Relaxed structures from a DFT study of interstitial H near the interface of nitrided SiO2 on the polar faces of 4H-SiC

They can include metastable forms and reference structures, such as a clean host or a free molecule. Learned potentials proposed many of the starting structures, and made any amorphous part.

A periodic cell (C166H7N26O124Si244, charge +1), relaxed in HSE06:
567
Lattice="10.6704 11.089 0 -11.524 11.089 0 -0.4669 -0.38 26.8402" pbc="T T T"
C -3.533 11.785 0.559
C 7.557 11.797 0.555
C 3.289 7.292 0.702
C 0.206 7.942 0.691
C -9.488 13.152 0.727
C 1.603 13.15 0.728
C 2.866 18.378 0.702
C -0.212 19.026 0.694
C -0.966 2.938 0.816
C -4.758 6.516 0.763
N 8.379 8.777 0.819
C -1.392 14.02 0.816
C -5.194 17.598 0.764
C 1.215 5.058 0.882
N -2.721 8.783 0.911
N -5.688 9.563 0.893
N 5.394 9.572 0.889
N -0.553 10.966 0.919
N 10.557 10.973 0.918
N -6.515 12.462 0.949
N 4.576 12.469 0.947
C 0.789 16.145 0.881
N -1.848 5.821 1.03
N -8.639 10.247 0.964
N 2.444 10.25 0.962
N -4.429 14.689 0.993
N 6.668 14.699 0.991
N -7.331 15.369 0.996
N 3.767 15.374 0.996
N -2.274 16.892 1.034
Si -6.065 7.852 1.303
Si 5.017 7.851 1.314
Si 1.987 8.548 1.348
Si -1.051 9.283 1.315
Si -3.99 10.004 1.276
Si 7.036 10.079 1.295
Si -1.794 12.215 1.327
Si 9.305 12.233 1.331
Si -1.384 20.4 1.349
Si 0.769 3.332 1.443
Si 2.944 5.515 1.443
Si -3.05 7.075 1.422
Si -6.948 10.755 1.387
Si 4.116 10.769 1.385
Si -9.922 11.423 1.379
Si 1.144 11.414 1.377
Si -4.84 12.98 1.37
Si 6.245 13.007 1.371
Si -7.761 13.674 1.385
Si 3.328 13.683 1.384
Si 0.34 14.416 1.443
Si 2.522 16.605 1.444
Si 1.586 19.638 1.354
Si -2.321 4.139 1.452
Si -0.161 6.248 1.484
Si -2.748 15.192 1.456
Si -5.689 15.849 1.455
Si 5.415 15.871 1.455
Si -0.578 17.328 1.49
Si -3.496 18.059 1.466
C -6.104 7.771 3.213
C 4.991 7.774 3.215
C 1.991 8.496 3.241
C -0.971 9.236 3.223
C -3.967 10.028 3.2
C 7.141 10.019 3.183
C -1.84 12.22 3.228
C 9.259 12.222 3.225
C 1.564 19.584 3.243
C -1.409 20.322 3.22
C 0.747 3.333 3.306
C -2.266 4.087 3.314
C 2.883 5.564 3.307
C -0.12 6.287 3.332
C -3.119 7.055 3.293
C -6.954 10.731 3.268
C 4.141 10.732 3.264
C -9.944 11.468 3.262
C 1.151 11.467 3.263
C -4.812 12.942 3.258
C 6.285 12.944 3.255
C -7.81 13.679 3.275
C 3.286 13.68 3.275
C 0.32 14.421 3.307
C -2.692 15.172 3.317
C -5.667 15.917 3.315
C 5.429 15.916 3.317
C 2.455 16.653 3.308
C -0.546 17.374 3.333
C -3.544 18.153 3.298
Si 0.304 1.608 3.899
Si 2.455 3.829 3.926
Si -0.55 4.561 3.935
Si -3.541 5.329 3.936
Si 4.58 6.06 3.921
Si 1.589 6.786 3.921
Si -1.409 7.537 3.918
Si -4.398 8.297 3.874
Si 6.688 8.296 3.879
Si -7.384 9.005 3.88
Si 3.702 9.006 3.88
Si 0.72 9.738 3.886
Si -2.259 10.483 3.859
Si 8.841 10.496 3.862
Si -5.245 11.226 3.895
Si 5.844 11.233 3.89
Si -8.232 11.958 3.908
Si 2.856 11.96 3.907
Si -0.128 12.691 3.899
Si -3.117 13.433 3.907
Si 7.98 13.445 3.904
Si -6.097 14.173 3.913
Si 4.998 14.18 3.913
Si 2.027 14.918 3.927
Si -0.975 15.643 3.938
Si -3.97 16.403 3.942
Si 4.157 17.152 3.92
Si 1.168 17.873 3.924
Si -1.827 18.619 3.926
Si 0.305 20.83 3.888
C 0.3 1.606 5.784
C 2.448 3.834 5.804
C -0.549 4.568 5.809
C -3.541 5.324 5.811
C 4.58 6.063 5.801
C 1.587 6.79 5.806
C -1.41 7.536 5.8
C -4.404 8.282 5.778
C 6.694 8.283 5.774
C -7.388 9.003 5.782
C 3.709 9.003 5.78
C 0.726 9.735 5.779
C -2.261 10.478 5.761
C 8.835 10.478 5.756
C -5.248 11.226 5.79
C 5.851 11.223 5.782
C -8.234 11.961 5.796
C 2.863 11.962 5.795
C -0.127 12.695 5.786
C -3.112 13.438 5.793
C 7.985 13.439 5.79
C -6.091 14.182 5.796
C 5.006 14.181 5.796
C 2.02 14.923 5.805
C -0.975 15.657 5.811
C -3.967 16.414 5.811
C 4.153 17.151 5.801
C 1.16 17.879 5.807
C -1.837 18.626 5.8
C 0.297 20.824 5.776
Si 0.736 3.335 6.415
Si -2.264 4.085 6.412
Si 2.875 5.562 6.422
Si -0.129 6.304 6.416
Si -3.119 7.05 6.425
Si -6.102 7.783 6.425
Si 4.991 7.783 6.425
Si 2.005 8.512 6.429
Si -0.98 9.257 6.417
Si -3.968 9.997 6.413
Si 7.128 9.998 6.413
Si -6.955 10.728 6.42
Si 4.139 10.728 6.418
Si -9.942 11.459 6.404
Si 1.154 11.457 6.404
Si -1.834 12.196 6.401
Si 9.263 12.2 6.399
Si -4.817 12.946 6.425
Si 6.28 12.948 6.421
Si -7.796 13.689 6.418
Si 3.301 13.688 6.418
Si 0.31 14.421 6.416
Si -2.69 15.17 6.415
Si -5.674 15.911 6.43
Si 5.425 15.912 6.428
Si 2.451 16.65 6.423
Si -0.553 17.39 6.419
Si -3.546 18.138 6.427
Si 1.582 19.6 6.429
Si -1.407 20.347 6.419
C -1.408 1.103 8.273
C 0.737 3.336 8.291
C -2.27 4.089 8.28
C -5.25 4.821 8.312
C 2.879 5.562 8.296
C -0.133 6.309 8.288
C -3.116 7.045 8.313
C -6.105 7.777 8.312
C 4.993 7.778 8.31
C -9.092 8.511 8.322
C 2.006 8.511 8.322
C -0.978 9.26 8.307
C -3.97 9.994 8.303
C 7.127 9.994 8.3
C -6.958 10.726 8.312
C 4.14 10.727 8.31
C -9.94 11.452 8.279
C 1.157 11.453 8.28
C -1.834 12.192 8.275
C -4.818 12.951 8.309
C 6.279 12.95 8.306
C -7.79 13.692 8.292
C 3.307 13.692 8.292
C 0.309 14.425 8.292
C -2.697 15.178 8.281
C -5.676 15.91 8.312
C 2.451 16.651 8.296
C -0.561 17.398 8.289
C -3.543 18.134 8.312
C -1.405 20.35 8.306
Si -1.005 2.838 8.865
Si -3.966 3.593 8.936
Si 1.164 5.097 8.89
Si -1.829 5.805 8.934
Si -4.825 6.546 8.946
Si -2.685 8.772 8.941
Si -5.677 9.494 8.948
Si 5.42 9.495 8.947
Si -11.64 10.984 8.936
Si -0.543 10.983 8.937
Si -3.537 11.717 8.936
Si 7.56 11.718 8.934
Si -6.527 12.454 8.941
Si 4.57 12.455 8.94
Si -9.488 13.167 8.887
Si 1.609 13.166 8.888
Si -1.431 13.925 8.867
Si -4.393 14.681 8.938
Si 0.738 16.185 8.891
Si -2.256 16.893 8.935
Si -5.252 17.635 8.946
Si -3.112 19.862 8.941
Si -7.809 7.279 8.959
Si 3.287 7.279 8.958
Si 0.291 8.021 8.953
Si -8.667 10.235 8.957
Si 2.43 10.235 8.956
Si -7.38 15.416 8.951
Si 3.718 15.416 8.951
Si -0.135 19.11 8.954
C -1.012 2.835 10.71
C 1.166 5.109 10.748
C -9.478 13.156 10.744
C 1.619 13.156 10.745
C -1.439 13.924 10.712
C 0.739 16.198 10.748
C -3.959 3.598 10.827
C -1.825 5.801 10.831
C -4.822 6.545 10.838
C -2.683 8.78 10.831
C -5.684 9.484 10.845
C 5.413 9.484 10.843
C -11.633 10.992 10.836
C -0.535 10.993 10.838
C -3.536 11.723 10.829
C 7.561 11.723 10.827
C -6.532 12.455 10.832
C 4.566 12.455 10.831
C -4.386 14.687 10.828
C -2.252 16.89 10.832
C -5.249 17.634 10.837
C -3.11 19.869 10.83
C -7.818 7.27 10.861
C 3.28 7.27 10.861
C 0.279 8.018 10.858
C -8.674 10.229 10.863
C 2.423 10.229 10.863
C -7.377 15.418 10.855
C 3.72 15.418 10.855
C -0.148 19.107 10.857
Si 0.732 3.335 11.139
Si 0.305 14.424 11.14
Si -1.388 1.145 11.434
Si -2.231 4.064 11.435
Si -3.107 7.049 11.434
Si -1.815 12.233 11.435
Si -4.825 12.963 11.439
Si 6.272 12.963 11.438
Si -2.658 15.153 11.436
Si -3.534 18.138 11.434
Si -5.232 4.823 11.477
Si 2.844 5.541 11.49
Si -0.121 6.277 11.488
Si -6.112 7.752 11.492
Si 4.985 7.752 11.492
Si -9.113 8.496 11.485
Si 1.984 8.495 11.485
Si -0.98 9.282 11.474
Si -3.979 10.001 11.453
Si 7.118 10.001 11.451
Si -6.958 10.727 11.46
Si 4.139 10.727 11.46
Si -9.934 11.485 11.502
Si 1.163 11.485 11.502
Si -7.82 13.69 11.46
Si 3.277 13.69 11.46
Si -5.659 15.911 11.478
Si 2.417 16.63 11.49
Si -0.548 17.366 11.489
Si -1.407 20.371 11.474
C 0.733 3.33 12.861
C 0.307 14.419 12.862
C -1.371 1.173 13.329
C -3.099 7.061 13.295
C -3.99 10.011 13.336
C 7.108 10.012 13.334
C -6.962 10.713 13.348
C 4.135 10.713 13.347
C -1.797 12.262 13.33
C -4.841 12.976 13.306
C 6.256 12.975 13.304
C -3.526 18.15 13.295
C -2.194 4.05 13.35
C -5.191 4.833 13.389
C 2.823 5.503 13.425
C -0.129 6.253 13.438
C -6.13 7.722 13.411
C 4.967 7.722 13.411
C -9.132 8.486 13.367
C 1.966 8.485 13.367
C -0.987 9.315 13.381
C -7.837 13.703 13.366
C 3.26 13.703 13.366
C -2.621 15.14 13.351
C -5.618 15.922 13.39
C 2.396 16.592 13.425
C -0.556 17.342 13.439
C -1.414 20.404 13.38
C -9.934 11.508 13.486
C 1.164 11.507 13.486
Si 0.357 1.842 13.885
Si -2.692 2.359 13.919
Si 2.209 3.737 13.878
Si -0.374 4.383 13.89
Si -3.432 5.334 13.918
Si -7.416 8.984 13.924
Si 3.681 8.984 13.924
Si -2.297 10.557 13.94
Si 8.8 10.557 13.939
Si -5.271 11.253 13.941
Si 5.826 11.253 13.94
Si -0.069 12.931 13.886
Si -3.118 13.448 13.92
Si 1.783 14.826 13.879
Si -0.8 15.472 13.891
Si -3.859 16.423 13.918
Si -1.42 7.585 13.952
Si -4.399 8.266 13.964
Si 6.698 8.266 13.963
Si -8.191 11.98 14
Si 2.907 11.98 14
Si -6.104 14.219 13.987
Si 4.994 14.219 13.985
Si -1.848 18.674 13.952
Si -6.546 5.962 14.051
Si 4.551 5.962 14.053
Si 1.565 6.734 14.079
Si -10.382 9.745 14.062
Si 0.716 9.745 14.063
Si 1.139 17.824 14.08
C 0.733 3.3 15.174
C 0.307 14.389 15.175
H -4.384 8.262 15.444
H 6.713 8.263 15.443
O -3.134 5.457 15.528
O -7.616 8.945 15.545
O 3.482 8.943 15.545
O -3.561 16.547 15.529
O -2.709 2.192 15.557
O -2.552 10.744 15.573
O 8.546 10.742 15.572
O -7.885 12.064 15.622
O 3.213 12.064 15.621
O -3.136 13.283 15.557
O 4.552 5.676 15.692
N -1.59 7.78 15.663
N -5.226 11.507 15.682
N 5.871 11.506 15.681
N -6.152 14.197 15.747
N 4.947 14.197 15.745
O 4.123 16.765 15.69
N -2.019 18.87 15.664
N 0.734 9.43 15.806
N 0.304 20.521 15.806
N 1.632 6.8 15.857
N 1.205 17.892 15.859
Si -3.606 11.849 16.184
Si 7.492 11.847 16.183
H 0.717 3.271 16.262
Si -8.972 8.447 16.282
Si 2.128 8.442 16.281
Si -6.47 12.56 16.286
Si 4.628 12.561 16.284
H 0.291 14.36 16.262
Si -2.102 6.323 16.423
Si -2.53 17.412 16.424
O -0.731 5.448 16.689
Si -0.617 8.779 16.691
Si -6.508 15.587 16.732
Si 4.588 15.588 16.729
O -1.158 16.539 16.69
Si -1.047 19.87 16.691
Si 0.613 6.262 17.172
Si 0.185 17.354 17.173
O -4.971 5.18 17.704
O -2.864 6.765 17.747
O 0.03 7.687 17.715
O -5.396 16.268 17.709
O -3.292 17.853 17.749
O -0.399 18.778 17.716
O 2.58 8.444 17.809
O -8.524 8.458 17.811
O -1.313 9.7 17.823
O -3.613 11.963 17.763
O 7.483 11.956 17.762
O -7.595 15.024 17.839
O 3.501 15.024 17.835
O -1.744 20.789 17.824
O -6.624 12.61 17.901
O 4.477 12.611 17.9
Si -4.21 6.346 18.518
Si -4.637 17.435 18.522
O 1.157 5.662 18.602
O 0.728 16.755 18.604
O -5.119 7.675 18.695
O 5.976 7.673 18.701
Si 3.572 13.679 18.748
O 0.29 0.658 18.826
O -0.141 11.75 18.827
Si -7.525 13.679 18.752
O -9.007 13.084 18.969
O 2.091 13.079 18.96
Si -1.079 10.479 19.213
Si -1.505 21.569 19.214
Si 2.465 8.859 19.347
O -5.063 10.34 19.314
O 6.036 10.334 19.321
Si -3.898 11.472 19.264
Si 7.198 11.469 19.264
Si -8.628 8.866 19.352
O -9.018 10.432 19.404
O 2.074 10.426 19.385
Si -9.8 11.839 19.576
Si 1.298 11.835 19.568
Si -5.555 8.839 19.732
Si 5.536 8.836 19.736
O -2.519 10.841 19.772
O 8.579 10.846 19.776
O -3.648 5.8 19.924
O -4.075 16.899 19.933
Si 0.685 6.379 20.02
O -7.145 8.771 19.969
O 3.947 8.772 19.972
Si 0.259 17.475 20.02
O -0.949 6.204 20.124
O 1.431 7.839 20.079
O -4.102 12.816 20.134
O 6.986 12.81 20.135
O -1.377 17.305 20.128
O 1.007 18.933 20.082
O -6.901 13.879 20.222
O 4.193 13.883 20.218
O -0.376 9.829 20.562
O -0.805 20.919 20.565
Si -2.287 5.506 20.746
Si -2.712 16.604 20.751
O -2.169 3.878 20.858
O -2.593 14.979 20.867
O -4.881 8.463 21.143
O 6.202 8.457 21.154
O -10.119 11.976 21.173
O 0.993 11.968 21.167
Si -3.181 2.7 21.331
Si -3.603 13.793 21.334
O 1.198 5.671 21.393
O 0.766 16.764 21.393
Si -6.391 13.702 21.739
Si 4.7 13.704 21.735
Si -10.891 10.694 21.829
Si 0.21 10.694 21.826
O -4.974 14.472 21.889
O 6.12 14.468 21.89
O -2.528 6.11 22.217
O -3.48 10.416 22.163
O 7.616 10.404 22.164
O -6.08 12.167 22.173
O 5.009 12.167 22.167
O -2.948 17.216 22.226
O -2.463 1.827 22.499
Si -4.48 9.206 22.5
Si 6.601 9.208 22.504
O -2.882 12.925 22.5
O -0.572 0.053 22.785
O -9.836 9.934 22.8
O 1.259 9.931 22.801
O -0.993 11.156 22.774
O -7.52 14.217 22.76
O 3.569 14.212 22.756
Si 1.298 5.783 22.994
Si -2.55 11.421 23.001
Si 8.542 11.415 23
Si 0.873 16.87 22.994
O -5.761 9.817 23.264
O 5.331 9.827 23.276
O -3.751 8.15 23.434
O 1.854 4.379 23.535
Si -3.362 6.6 23.486
O 2.34 6.925 23.458
O 7.32 8.155 23.457
Si -6.231 11.327 23.545
Si 4.854 11.338 23.543
O 1.415 15.46 23.529
Si -3.788 17.698 23.49
O 1.913 18.009 23.462
O -4.696 5.705 23.686
O -5.105 16.784 23.702
O -0.086 6.11 23.75
O -0.514 17.199 23.754
O -7.79 11.306 23.884
O 3.298 11.313 23.887
Si 3.198 3.666 24.036
Si 2.764 14.756 24.033
Si -9.058 10.366 24.158
Si 2.031 10.368 24.16
O -2.898 11.109 24.57
O 8.181 11.101 24.572
O -6.514 7.32 24.699
O 4.585 7.317 24.683
O 4.21 4.679 24.796
Si -5.803 5.867 24.837
Si 5.295 5.866 24.836
O -2.452 6.533 24.802
Si -8.107 7.529 24.798
Si 2.989 7.532 24.793
O -5.379 11.955 24.794
O 5.708 11.972 24.791
O 3.769 15.777 24.781
O -2.872 17.673 24.815
O -8.542 9.059 24.93
O 2.562 9.064 24.93
Si -0.967 6.051 25.103
O -10.005 11.232 25.135
O 1.084 11.236 25.134
O -8.872 13.637 25.072
O 2.222 13.639 25.073
Si -1.392 17.14 25.103
O -0.044 2.168 25.233
O -0.47 13.278 25.23
O -2.816 2.369 25.365
O -3.249 13.454 25.371
O -1.114 4.474 25.49
Si -3.917 11.95 25.52
Si 7.17 11.971 25.508
O -1.571 15.572 25.493
Si 1.437 1.662 25.687
Si 1.005 12.755 25.688
Si -1.354 2.917 25.838
Si -1.79 14.003 25.839
O 2.551 6.722 26.14
O -0.294 7.138 26.14
O 2.106 17.812 26.142
O -0.737 18.244 26.143
O -4.989 5.871 26.226
O -5.401 17.003 26.225
H 0.788 4.684 26.633
H 0.361 15.771 26.632
H -3.59 19.396 26.634
